Relaxed structures from a DFT study of N on O's site in amorphous In-Ga oxide (In:Ga = 2:1)

They can include metastable forms and reference structures, such as a clean host or a free molecule. Learned potentials proposed many of the starting structures, and made any amorphous part.

A periodic cell (Ga24In48NO107, charge +1), relaxed in r2SCAN:
180
Lattice="13.1928 0 0 0 13.1928 0 0 0 13.1928" pbc="T T T"
O 9.289 3.365 0.125
O 4.558 10.464 0.052
In 1.153 6.854 0.239
O 12.413 8.069 0.169
O 3.971 2.739 0.26
O 6.668 8.073 0.338
In 11.416 12.193 0.301
In 8.468 9.35 0.379
Ga 0.291 1.654 0.491
In 4.562 7.078 0.493
O 6.625 2.638 0.619
In 3.196 11.966 0.644
In 0.58 9.7 0.806
In 8.11 12.36 0.823
O 9.545 0.671 0.863
Ga 10.964 7.053 0.928
O 1.713 0.32 1.111
In 7.544 6.214 1.084
Ga 10.739 4.208 1.212
O 5.601 5.4 1.165
Ga 5.225 3.67 1.327
O 4.601 0.256 1.429
O 12.293 0.642 1.545
O 1.388 2.928 1.488
O 9.619 5.801 1.6
O 7.181 10.664 1.641
In 8.357 2.191 1.834
In 5.321 9.736 1.867
O 1.921 10.871 1.916
O 12.239 10.922 1.865
O 3.897 8.253 1.96
O 12.227 5.153 2.069
In 3.061 1.607 2.249
O 1.086 7.782 2.178
O 9.139 8.842 2.245
O 10.313 2.857 2.411
O 7.334 0.294 2.502
Ga 0.391 4.028 2.592
O 11.323 7.657 2.675
In 0.508 12.536 2.695
O 4.315 3.222 2.885
O 4.313 11.339 2.881
In 10.882 9.795 2.975
Ga 5.595 12.754 3.019
O 7.401 6.521 3.098
Ga 11.401 1.551 3.184
O 7.295 3.169 3.352
O 1.499 5.215 3.457
In 9.532 6.512 3.626
O 12.765 2.79 3.661
In 12.968 6.757 3.654
In 2.686 7.742 3.659
In 7.952 9.815 3.747
O 9.461 11.277 3.742
O 6.011 8.915 3.811
Ga 2.745 10.887 3.868
O 2.099 0.797 3.962
O 4.769 0.881 4.044
O 4.194 6.34 4.003
Ga 5.912 7.001 4.028
O 12.359 0.196 4.181
Ga 5.766 2.476 4.284
O 6.577 11.713 4.337
O 9.782 1.38 4.369
In 3.283 4.488 4.41
O 1.048 11.377 4.361
In 8.353 12.952 4.415
O 9.455 4.625 4.498
Ga 8.579 2.977 4.735
O 9.094 8.147 4.835
O 3.29 9.381 4.786
O 11.882 9.636 4.769
O 11.453 6.433 5.139
O 1.102 7.502 5.143
In 0.568 1.826 5.231
Ga 3.368 0.376 5.344
O 7.123 1.584 5.317
O 5.147 3.889 5.261
In 5.392 10.351 5.468
In 12.443 11.491 5.498
O 3.568 11.743 5.545
O 2.261 3.165 5.652
O 6.467 6.737 5.778
In 10.95 4.512 5.905
In 10.862 8.354 6.116
O 7.429 9.674 6.057
O 12.104 2.709 6.336
Ga 7.805 7.863 6.258
In 10.414 1.143 6.518
O 9.273 2.999 6.468
O 8.765 12.912 6.52
O 4.336 1.182 6.717
O 1.712 0.785 6.763
In 5.511 5.103 6.845
O 11.909 12.98 6.846
In 6.39 0.632 7.024
Ga 0.893 7.56 6.957
In 2.558 10.507 7.054
O 3.766 6.188 7.173
O 10.543 10.254 7.158
Ga 2.9 2.341 7.259
O 9.238 7.448 7.335
O 4.625 9.676 7.308
O 0.521 11.014 7.26
In 8.537 11.011 7.334
O 6.383 11.763 7.368
O 12.364 8.116 7.669
O 0.714 5.943 7.838
O 11.028 4.812 7.939
O 4.093 3.675 7.986
O 7.083 4.565 8.03
O 2.114 8.599 7.965
In 0.387 12.99 8.13
In 4.214 7.88 8.269
O 1.432 3.143 8.396
In 8.637 3.142 8.438
In 12.268 3.143 8.436
O 6.371 7.474 8.406
In 2.448 5.035 8.487
O 10.314 1.855 8.597
In 12.066 10.112 8.593
O 7.091 1.682 8.665
Ga 5.256 10.997 8.652
O 3.463 11.591 8.681
In 12.116 6.228 9.002
Ga 8.93 7.99 9.028
O 8.373 9.758 9.039
O 12.801 1.379 9.362
O 3.418 1.415 9.569
N 7.24 7.245 9.595
O 12.171 12.025 9.568
Ga 7.047 5.39 9.665
In 4.777 2.986 9.809
O 2.988 6.78 9.788
O 9.014 12.355 9.905
O 5.635 12.479 9.925
In 10.808 0.399 9.987
O 10.272 7.118 10.022
Ga 3.48 12.825 10.049
O 5.227 9.77 10.104
O 0.431 9.914 10.079
In 1.463 1.932 10.159
O 12.332 4.325 10.221
O 8.564 4.378 10.211
O 1.531 12.817 10.159
In 7.404 0.485 10.394
In 1.611 8.281 10.393
O 5.486 4.878 10.465
O 10.728 9.914 10.453
O 13.028 7.194 10.608
Ga 9.041 10.64 10.564
O 2.993 4.111 10.689
Ga 0.303 11.59 10.848
Ga 3.92 5.778 11.11
O 8.959 1.729 11.247
O 6.087 2.132 11.171
In 6.409 8.362 11.203
In 9.515 5.873 11.535
In 11.547 8.379 11.471
O 4.74 7.342 11.672
O 7.627 10.066 11.697
In 5.596 11.259 11.676
O 3.865 12.801 11.922
O 11.396 0.468 11.974
In 7.647 3.377 11.979
Ga 12.418 4.284 12.008
O 1.067 2.235 12.105
O 7.656 5.53 12.323
O 6.827 12.873 12.43
O 1.782 8.605 12.499
O 13.189 11.319 12.609
Ga 10.238 1.78 12.681
O 11.138 5.481 12.739
O 9.791 7.812 12.745
In 5.246 1.118 12.821
In 2.331 3.795 12.766
O 0.641 4.994 12.858
O 3.087 5.791 12.917
O 11.859 2.901 13.18
O 9.646 11.125 13.18

A periodic cell (Ga24In48NO107, charge +1), relaxed in HSE06:
180
Lattice="13.1928 0 0 0 13.1928 0 0 0 13.1928" pbc="T T T"
O 9.286 3.35 0.142
O 4.576 10.496 0.076
O 9.642 11.117 0.055
O 3.974 2.769 0.227
O 12.413 8.054 0.164
In 1.177 6.861 0.258
O 6.713 8.03 0.303
In 11.406 12.183 0.272
In 8.467 9.337 0.384
Ga 0.292 1.669 0.486
In 4.615 7.06 0.491
O 6.621 2.633 0.633
In 3.21 11.985 0.665
In 0.56 9.711 0.755
In 8.1 12.34 0.849
O 9.511 0.667 0.859
Ga 10.974 7.035 0.937
O 1.713 0.335 1.127
In 7.568 6.197 1.084
Ga 10.737 4.185 1.217
O 5.625 5.388 1.177
Ga 5.214 3.666 1.324
O 4.589 0.296 1.446
O 12.288 0.63 1.503
O 1.386 2.942 1.475
O 9.631 5.787 1.611
O 7.166 10.633 1.639
In 8.348 2.173 1.839
O 12.228 10.908 1.833
O 3.936 8.229 1.945
In 5.293 9.757 1.892
O 1.899 10.871 1.851
O 12.226 5.131 2.06
O 1.108 7.751 2.179
O 9.152 8.842 2.241
In 3.041 1.616 2.26
O 10.311 2.826 2.411
O 7.329 0.272 2.522
Ga 0.385 4.016 2.598
In 0.49 12.509 2.642
O 11.334 7.652 2.678
O 4.302 3.216 2.877
O 4.279 11.373 2.863
In 10.875 9.803 2.962
Ga 5.584 12.767 3.038
O 7.414 6.505 3.095
Ga 11.403 1.526 3.179
O 7.317 3.126 3.385
O 1.484 5.188 3.478
In 9.546 6.499 3.628
In 12.98 6.754 3.648
In 2.706 7.74 3.638
O 12.774 2.757 3.65
In 7.947 9.798 3.726
O 9.422 11.268 3.716
O 6.026 8.897 3.802
Ga 2.751 10.899 3.889
O 2.114 0.825 3.988
O 4.195 6.329 4.002
Ga 5.92 6.981 4.018
O 12.365 0.165 4.131
O 4.779 0.884 4.077
Ga 5.788 2.458 4.32
O 1.047 11.372 4.302
O 6.542 11.696 4.346
O 9.784 1.362 4.385
In 3.285 4.476 4.399
In 8.339 12.931 4.433
O 9.486 4.614 4.502
Ga 8.619 2.961 4.738
O 3.353 9.379 4.719
O 9.102 8.134 4.825
O 11.839 9.682 4.769
O 11.467 6.434 5.135
O 1.115 7.513 5.115
In 0.578 1.846 5.234
O 5.139 3.878 5.264
Ga 3.365 0.38 5.359
O 7.124 1.552 5.358
In 5.382 10.315 5.462
In 12.477 11.513 5.465
O 3.538 11.738 5.566
O 2.261 3.185 5.665
O 6.467 6.721 5.772
In 10.967 4.519 5.908
O 7.421 9.658 6.05
In 10.863 8.362 6.107
Ga 7.81 7.85 6.228
O 12.111 2.721 6.34
In 10.404 1.137 6.527
O 9.28 2.999 6.479
O 8.812 12.863 6.503
O 4.315 1.173 6.746
O 1.695 0.809 6.774
In 5.508 5.085 6.846
O 11.92 12.999 6.797
Ga 0.904 7.57 6.928
In 6.36 0.626 7.052
In 2.566 10.559 7.13
O 3.777 6.163 7.19
O 10.535 10.217 7.193
O 0.529 11.05 7.235
Ga 2.889 2.361 7.265
O 9.227 7.448 7.321
O 4.63 9.7 7.325
In 8.539 10.982 7.317
O 6.414 11.772 7.41
O 12.376 8.123 7.637
O 11.068 4.83 7.925
O 0.741 5.975 7.851
O 2.135 8.617 7.891
O 4.084 3.668 8.016
O 7.058 4.546 8.041
In 0.356 13.009 8.109
In 4.194 7.88 8.221
O 1.43 3.149 8.422
In 8.615 3.121 8.438
In 12.259 3.15 8.442
O 6.335 7.47 8.427
In 2.446 5.04 8.506
O 10.309 1.851 8.601
In 12.082 10.103 8.583
O 7.139 1.633 8.663
Ga 5.281 11.014 8.682
O 3.491 11.611 8.72
In 12.128 6.241 8.986
Ga 8.903 7.969 9.013
O 8.39 9.749 9.035
O 12.785 1.382 9.351
O 12.166 12.027 9.539
O 3.408 1.44 9.644
N 7.207 7.243 9.581
Ga 7.033 5.383 9.668
O 2.981 6.839 9.781
In 4.72 3.031 9.873
In 10.798 0.389 9.98
O 10.236 7.106 10.024
O 0.526 9.966 9.979
O 9.018 12.357 9.957
O 5.635 12.505 9.959
O 5.274 9.816 10.141
Ga 3.488 12.847 10.084
In 1.434 1.909 10.161
O 12.327 4.342 10.218
O 8.547 4.37 10.202
O 1.528 12.834 10.151
In 7.403 0.486 10.415
In 1.588 8.294 10.405
O 5.466 4.911 10.476
O 10.758 9.918 10.473
O 12.985 7.261 10.563
Ga 9.057 10.625 10.55
O 2.975 4.184 10.684
Ga 0.305 11.592 10.811
Ga 3.91 5.838 11.107
O 6.076 2.15 11.173
In 6.42 8.371 11.195
O 8.935 1.739 11.261
In 9.509 5.848 11.527
In 11.487 8.346 11.49
O 4.741 7.382 11.684
O 7.661 10.049 11.7
In 5.609 11.274 11.7
O 3.867 12.808 11.949
O 11.361 0.464 11.962
In 7.649 3.362 11.991
Ga 12.416 4.294 12.007
O 1.072 2.254 12.101
O 7.676 5.49 12.337
O 1.751 8.604 12.487
O 6.821 12.879 12.459
O 13.148 11.3 12.558
Ga 10.219 1.77 12.688
O 11.126 5.474 12.73
In 5.244 1.128 12.829
In 2.329 3.82 12.753
O 0.652 5.027 12.816
O 9.788 7.79 12.761
O 3.099 5.812 12.927
O 11.858 2.905 13.168

A periodic cell (Ga24In48NO107, net moment 1 μB), relaxed in r2SCAN:
180
Lattice="13.1928 0 0 0 13.1928 0 0 0 13.1928" pbc="T T T"
O 9.295 3.264 0.137
In 1.203 6.927 0.083
O 12.414 8.087 0.115
O 4.548 10.482 0.082
O 3.966 2.779 0.243
In 8.325 9.252 0.324
In 11.337 12.196 0.275
In 4.662 7.145 0.411
Ga 0.315 1.69 0.484
O 6.618 2.624 0.611
In 3.209 11.968 0.665
In 8.086 12.331 0.719
O 9.618 0.536 0.829
O 6.617 8.05 0.829
In 0.554 9.704 0.808
Ga 10.923 7.092 0.885
O 1.731 0.325 1.11
Ga 10.722 4.213 1.213
O 5.525 5.415 1.244
Ga 5.232 3.671 1.325
In 7.503 6.141 1.281
O 4.606 0.287 1.42
O 12.318 0.658 1.537
O 1.416 2.942 1.486
O 7.197 10.699 1.611
O 9.635 5.806 1.655
In 8.366 2.145 1.807
O 12.173 10.949 1.84
O 3.84 8.261 1.89
In 5.347 9.685 1.865
O 1.885 10.887 1.919
O 12.216 5.121 2.119
O 1.066 7.784 2.099
In 3.061 1.645 2.231
O 9.149 8.916 2.202
O 10.322 2.813 2.387
O 7.371 0.285 2.452
Ga 0.425 4.034 2.588
O 11.329 7.677 2.643
In 0.507 12.554 2.672
O 4.323 11.338 2.839
O 4.34 3.223 2.905
In 10.886 9.79 2.995
Ga 5.616 12.76 2.974
Ga 11.431 1.558 3.188
O 7.342 3.172 3.326
O 7.434 6.417 3.308
O 1.531 5.222 3.466
In 12.967 6.739 3.593
In 2.677 7.744 3.583
O 12.797 2.79 3.668
In 9.593 6.481 3.68
In 7.968 9.835 3.73
Ga 2.752 10.894 3.823
O 9.487 11.288 3.762
O 6.021 8.947 3.85
O 2.13 0.821 3.957
O 4.825 0.879 4.038
O 4.218 6.398 4.036
Ga 5.937 7.043 4.131
O 12.376 0.198 4.183
Ga 5.787 2.511 4.242
O 6.606 11.725 4.287
O 9.807 1.369 4.389
O 1.061 11.408 4.361
In 8.369 12.953 4.416
In 3.315 4.553 4.489
O 9.536 4.571 4.496
Ga 8.603 2.966 4.741
O 3.218 9.385 4.772
O 11.871 9.664 4.803
O 9.113 8.14 4.863
O 11.452 6.433 5.133
O 1.074 7.511 5.087
In 0.609 1.845 5.236
Ga 3.417 0.399 5.306
O 7.146 1.603 5.284
O 5.213 3.927 5.253
In 5.443 10.415 5.476
In 12.445 11.538 5.464
O 3.596 11.761 5.481
O 2.303 3.163 5.669
In 10.99 4.493 5.937
O 6.419 6.895 5.933
In 10.864 8.355 6.141
O 7.465 9.729 6.079
O 12.119 2.673 6.342
Ga 7.871 7.934 6.322
In 10.393 1.135 6.544
O 9.275 2.998 6.495
O 8.723 12.92 6.553
O 4.346 1.192 6.707
O 1.704 0.779 6.771
In 5.525 5.112 6.876
Ga 0.856 7.551 6.896
In 2.532 10.52 6.926
O 11.874 12.947 6.88
In 6.417 0.688 7.005
O 3.635 6.059 6.957
O 10.448 10.232 7.209
Ga 2.917 2.323 7.284
O 4.591 9.695 7.254
O 0.499 11.009 7.26
O 6.302 11.811 7.303
O 9.262 7.585 7.476
In 8.476 11.044 7.467
O 12.381 8.124 7.657
O 0.749 5.938 7.796
O 2.075 8.622 7.9
O 4.138 3.672 7.995
O 7.19 4.686 7.967
O 11.101 4.782 7.971
In 4.111 7.8 7.968
In 0.391 12.972 8.135
O 1.441 3.127 8.389
In 12.264 3.084 8.446
In 8.651 3.215 8.481
In 2.461 5.011 8.502
In 12.043 10.124 8.52
O 3.365 11.717 8.544
O 10.313 1.86 8.614
Ga 5.135 11.106 8.573
O 7.097 1.729 8.654
O 5.939 7.146 8.728
In 12.28 6.125 9.088
O 8.096 9.773 9.136
Ga 9.279 8.202 9.217
O 12.801 1.323 9.368
Ga 7.035 5.655 9.532
O 3.385 1.447 9.584
O 12.079 11.963 9.604
O 3.068 6.819 9.696
In 4.802 3.025 9.834
O 8.958 12.305 9.865
O 5.566 12.527 9.888
In 10.739 0.383 9.997
O 4.972 9.925 10.027
Ga 3.453 12.846 10.03
O 10.627 6.997 10.067
In 1.429 1.951 10.17
O 8.525 4.398 10.237
N 7.976 7.182 10.198
O 10.428 9.582 10.216
O 0.2 9.783 10.187
O 1.49 12.743 10.164
O 12.545 4.234 10.251
In 1.711 8.328 10.326
In 7.37 0.496 10.367
O 5.624 4.878 10.491
In 6.356 8.473 10.452
O 3.062 4.194 10.634
O 0.098 7.071 10.705
Ga 8.938 10.668 10.758
Ga 0.236 11.558 10.855
Ga 4.09 5.893 11.011
O 8.987 1.665 11.229
O 6.094 2.126 11.168
In 11.733 8.384 11.36
In 9.404 6.014 11.515
O 4.999 7.407 11.61
O 7.399 9.999 11.703
In 5.532 11.237 11.659
O 3.835 12.806 11.912
O 11.441 0.47 11.95
In 7.652 3.417 11.95
Ga 12.421 4.344 12.043
O 1.169 2.246 12.127
O 1.81 8.73 12.436
O 6.789 12.872 12.375
O 7.724 5.442 12.566
O 13.099 11.284 12.605
Ga 10.266 1.761 12.668
In 2.382 3.892 12.699
O 11.075 5.469 12.743
O 9.793 7.865 12.732
In 5.224 1.132 12.8
O 3.139 5.911 12.764
O 9.557 11.093 12.764
O 0.651 5.007 12.958
O 11.893 2.906 13.167

A periodic cell (Ga24In48NO107, net moment 1 μB), relaxed in HSE06:
180
Lattice="13.1928 0 0 0 13.1928 0 0 0 13.1928" pbc="T T T"
O 12.409 8.035 0.122
O 4.577 10.54 0.098
In 11.269 12.195 0.138
O 9.279 3.259 0.187
In 1.251 6.902 0.21
O 3.958 2.795 0.256
In 8.295 9.232 0.31
Ga 0.329 1.677 0.455
In 4.678 7.104 0.489
In 0.471 9.755 0.509
O 6.601 2.614 0.636
In 3.211 11.986 0.682
In 8.059 12.306 0.719
O 9.581 0.505 0.768
O 6.618 8.024 0.85
Ga 10.895 7.055 0.914
O 1.772 0.333 1.189
O 12.325 0.578 1.321
Ga 10.715 4.135 1.254
O 5.543 5.394 1.312
In 7.51 6.122 1.323
Ga 5.213 3.655 1.358
O 4.608 0.313 1.453
O 1.385 2.934 1.47
O 7.189 10.663 1.606
O 12.075 10.827 1.609
O 9.627 5.755 1.688
O 1.756 10.845 1.663
In 8.354 2.105 1.809
O 3.847 8.28 1.915
In 5.32 9.708 1.875
O 12.192 4.956 2.203
O 1.128 7.525 2.197
O 9.17 8.875 2.155
In 3.032 1.649 2.3
O 10.342 2.672 2.381
In 0.371 12.371 2.435
O 7.389 0.252 2.458
Ga 0.35 3.834 2.693
O 11.344 7.605 2.656
O 4.243 11.374 2.816
O 4.327 3.219 2.937
In 10.891 9.773 2.938
Ga 5.608 12.781 2.989
Ga 11.379 1.357 3.176
O 7.365 3.136 3.339
O 7.432 6.449 3.337
In 12.984 6.611 3.613
In 2.681 7.817 3.624
O 12.839 2.438 3.683
O 1.4 4.949 3.687
In 9.61 6.454 3.693
In 7.958 9.753 3.679
O 9.421 11.199 3.739
O 11.968 12.888 3.745
O 6 8.96 3.877
Ga 2.809 11.005 3.953
O 4.872 0.885 4.082
O 4.186 6.419 4.054
O 2.216 1.09 4.153
Ga 5.919 7.044 4.161
O 1.114 11.572 4.212
Ga 5.816 2.513 4.277
O 6.582 11.726 4.274
O 9.793 1.336 4.436
In 8.394 12.891 4.415
O 9.558 4.542 4.489
In 3.325 4.56 4.536
Ga 8.628 2.934 4.747
O 11.897 9.676 4.725
O 9.125 8.126 4.845
O 3.157 9.442 4.829
O 11.443 6.434 5.148
O 1.085 7.45 5.072
O 7.177 1.599 5.316
O 5.247 3.955 5.253
In 12.478 11.559 5.339
Ga 3.473 0.476 5.39
In 0.77 2.128 5.414
O 3.624 11.821 5.545
In 5.526 10.459 5.553
O 2.396 3.349 5.949
In 10.946 4.54 5.986
O 6.426 6.9 5.958
In 10.889 8.403 6.086
O 7.507 9.726 6.084
Ga 7.894 7.927 6.304
O 12.193 2.841 6.372
In 10.397 1.159 6.546
O 9.291 3.011 6.509
O 8.793 12.882 6.543
O 12.068 13.175 6.586
O 4.44 1.238 6.768
O 1.794 0.876 6.859
In 5.536 5.093 6.903
Ga 0.872 7.526 6.87
In 6.479 0.693 7.037
O 3.671 6.067 6.98
In 2.566 10.518 6.982
O 0.532 11.071 7.135
O 10.55 10.288 7.161
O 4.624 9.703 7.275
O 6.342 11.815 7.311
In 8.554 11.019 7.437
Ga 3.026 2.315 7.472
O 9.294 7.646 7.455
O 12.391 8.13 7.592
O 0.723 5.946 7.813
O 2.109 8.597 7.825
O 7.195 4.706 7.996
O 11.02 4.798 8.01
In 4.123 7.803 7.974
In 0.39 13.022 8.029
O 4.195 3.727 8.107
In 12.267 3.141 8.482
O 1.444 3.171 8.502
In 8.668 3.24 8.501
In 2.453 5.03 8.463
In 12.147 10.092 8.464
O 10.325 1.864 8.595
Ga 5.177 11.12 8.593
O 3.409 11.725 8.561
O 7.214 1.693 8.659
O 5.912 7.164 8.799
In 12.207 6.164 9.049
O 8.177 9.827 9.122
Ga 9.25 8.214 9.207
O 12.787 1.335 9.309
O 12.117 11.989 9.442
O 3.396 1.501 9.531
Ga 7.006 5.655 9.564
O 3.036 6.827 9.71
In 10.759 0.366 9.927
O 0.503 9.952 9.928
O 8.981 12.338 9.927
O 5.581 12.56 9.89
In 4.744 3.108 9.975
O 5.02 9.957 10.048
Ga 3.502 12.896 10.009
O 10.516 6.959 10.071
O 1.528 12.848 10.11
In 1.401 1.902 10.175
N 7.933 7.214 10.186
O 10.482 9.585 10.221
O 12.448 4.301 10.257
O 8.483 4.406 10.263
In 1.676 8.315 10.31
In 7.384 0.522 10.395
In 6.298 8.447 10.546
O 5.61 4.938 10.573
O 13.146 7.235 10.566
O 3.057 4.24 10.714
Ga 0.292 11.613 10.698
Ga 8.956 10.671 10.755
Ga 4.039 5.927 11.063
O 6.067 2.134 11.188
O 8.918 1.745 11.256
In 11.559 8.282 11.425
In 9.363 5.962 11.536
O 4.915 7.446 11.685
O 7.393 9.984 11.692
In 5.537 11.266 11.661
O 11.371 0.499 11.861
O 3.838 12.84 11.903
In 7.628 3.413 11.991
O 1.187 2.229 12.12
Ga 12.381 4.373 12.051
O 1.764 8.651 12.398
O 12.988 11.292 12.389
O 6.775 12.882 12.39
Ga 10.235 1.772 12.645
O 7.709 5.427 12.609
In 2.354 3.89 12.736
O 9.768 7.835 12.743
O 9.512 11.071 12.729
In 5.212 1.14 12.829
O 11.05 5.491 12.768
O 0.65 5.052 12.863
O 3.144 5.898 12.863
O 11.865 2.918 13.137

A periodic cell (Ga24In48NO107, charge -1), relaxed in r2SCAN:
180
Lattice="13.1928 0 0 0 13.1928 0 0 0 13.1928" pbc="T T T"
O 4.536 10.514 0.047
O 12.434 8.087 0.089
O 9.327 3.263 0.152
O 3.997 2.78 0.31
In 4.69 7.136 0.322
In 8.363 9.295 0.298
In 11.353 12.192 0.365
Ga 0.338 1.691 0.515
O 6.636 2.622 0.641
In 3.2 11.993 0.648
O 6.633 8.064 0.751
In 0.568 9.686 0.831
In 8.107 12.346 0.774
O 9.616 0.594 0.9
Ga 10.943 7.113 0.879
O 1.739 0.33 1.161
Ga 10.738 4.233 1.21
O 5.506 5.442 1.267
In 7.503 6.166 1.28
O 4.601 0.284 1.437
Ga 5.267 3.688 1.374
O 1.438 2.954 1.539
O 12.33 0.677 1.582
O 9.661 5.827 1.65
O 7.164 10.7 1.623
In 8.389 2.176 1.841
O 3.837 8.251 1.792
In 5.328 9.681 1.816
O 1.907 10.882 1.924
O 12.231 10.956 1.913
O 12.235 5.131 2.135
O 1.081 7.779 2.05
O 9.138 8.895 2.199
In 3.091 1.659 2.282
O 10.347 2.869 2.427
O 7.358 0.305 2.478
Ga 0.443 4.053 2.634
O 11.352 7.704 2.635
In 0.52 12.557 2.716
O 4.333 11.331 2.846
O 4.371 3.244 2.954
In 10.864 9.81 2.987
Ga 5.61 12.758 2.987
Ga 11.442 1.585 3.212
O 7.457 6.411 3.298
O 7.35 3.195 3.351
O 1.529 5.249 3.531
In 2.699 7.747 3.506
In 12.984 6.761 3.581
O 12.82 2.799 3.702
In 9.617 6.484 3.668
In 7.937 9.852 3.676
O 9.459 11.307 3.73
O 6.014 8.923 3.785
Ga 2.751 10.886 3.816
O 2.129 0.81 3.982
O 4.23 6.402 3.953
O 4.823 0.89 4.051
Ga 5.942 7.03 4.087
O 12.381 0.212 4.224
Ga 5.775 2.549 4.272
O 6.59 11.728 4.303
O 9.807 1.385 4.392
O 1.069 11.39 4.39
In 8.355 12.973 4.399
In 3.326 4.629 4.617
O 9.511 4.606 4.564
O 3.295 9.366 4.7
Ga 8.599 2.982 4.778
O 9.135 8.155 4.825
O 11.866 9.701 4.791
O 1.076 7.605 5.049
O 11.475 6.438 5.133
Ga 3.428 0.4 5.321
O 7.142 1.629 5.298
In 0.622 1.843 5.272
O 5.246 3.971 5.307
In 5.384 10.362 5.406
In 12.458 11.553 5.508
O 3.579 11.756 5.485
O 2.344 3.133 5.684
O 6.421 6.906 5.888
In 10.997 4.515 5.97
O 7.428 9.708 5.996
In 10.864 8.383 6.111
O 12.111 2.676 6.345
Ga 7.884 7.928 6.257
In 10.404 1.12 6.544
O 9.296 2.981 6.526
O 8.727 12.931 6.523
O 4.368 1.185 6.723
O 1.714 0.767 6.803
O 3.567 6.037 6.759
Ga 0.799 7.632 6.848
In 5.553 5.182 6.937
O 11.913 12.978 6.933
In 6.435 0.686 7.013
In 2.531 10.6 6.992
O 10.432 10.289 7.14
O 4.561 9.71 7.232
Ga 2.932 2.285 7.328
O 0.494 11.029 7.31
In 8.438 11.026 7.347
O 6.317 11.809 7.283
O 9.273 7.565 7.41
O 12.36 8.195 7.628
O 0.693 5.999 7.713
In 4.041 7.783 7.852
O 2.048 8.649 7.908
O 4.129 3.7 8.017
O 7.226 4.677 7.98
O 11.109 4.747 8.021
In 0.421 12.993 8.235
O 1.403 3.205 8.279
In 2.43 5.045 8.31
In 12.226 3.02 8.45
In 8.656 3.199 8.51
In 11.963 10.152 8.522
O 3.421 11.773 8.544
O 10.336 1.822 8.643
O 5.759 6.982 8.617
Ga 5.17 11.128 8.575
O 7.122 1.707 8.668
O 8.025 9.714 8.971
In 12.323 6.077 9.117
Ga 9.235 8.06 9.184
O 12.901 1.356 9.463
O 3.273 1.461 9.518
Ga 7.036 5.648 9.547
O 2.988 6.726 9.612
O 12.04 11.957 9.648
O 8.948 12.292 9.85
In 4.765 3.001 9.857
O 5.621 12.52 9.898
O 10.677 6.97 10.026
O 5.025 9.914 9.995
In 10.721 0.367 10.067
O 10.349 9.536 10.15
Ga 3.344 12.872 10.058
In 1.43 2.355 10.199
N 7.983 7.133 10.233
O 0.07 9.696 10.209
O 1.472 12.535 10.155
O 12.715 4.153 10.276
O 8.514 4.345 10.27
In 1.683 8.305 10.279
In 6.351 8.389 10.325
In 7.375 0.485 10.394
O 5.579 4.859 10.486
Ga 8.813 10.576 10.488
O 2.986 4.067 10.675
O 0.128 7.003 10.758
Ga 4.04 5.87 10.941
Ga 0.184 11.476 10.892
O 6.087 2.118 11.179
O 9.017 1.619 11.258
In 11.703 8.362 11.333
In 9.317 6.081 11.526
O 4.925 7.42 11.508
O 7.451 10.018 11.645
In 5.563 11.23 11.637
O 3.837 12.849 11.899
O 11.445 0.443 12.012
In 7.67 3.392 11.98
Ga 12.423 4.364 12.06
O 1.264 2.179 12.19
O 1.826 8.747 12.373
O 6.8 12.87 12.415
O 7.699 5.378 12.626
O 13.082 11.245 12.647
Ga 10.289 1.752 12.716
O 11.065 5.474 12.716
O 3.14 5.9 12.703
O 9.836 7.898 12.735
In 5.244 1.134 12.832
In 2.402 3.881 12.797
O 0.656 4.992 13
O 9.603 11.093 13.078
O 11.925 2.906 13.175
In 1.194 6.935 13.175
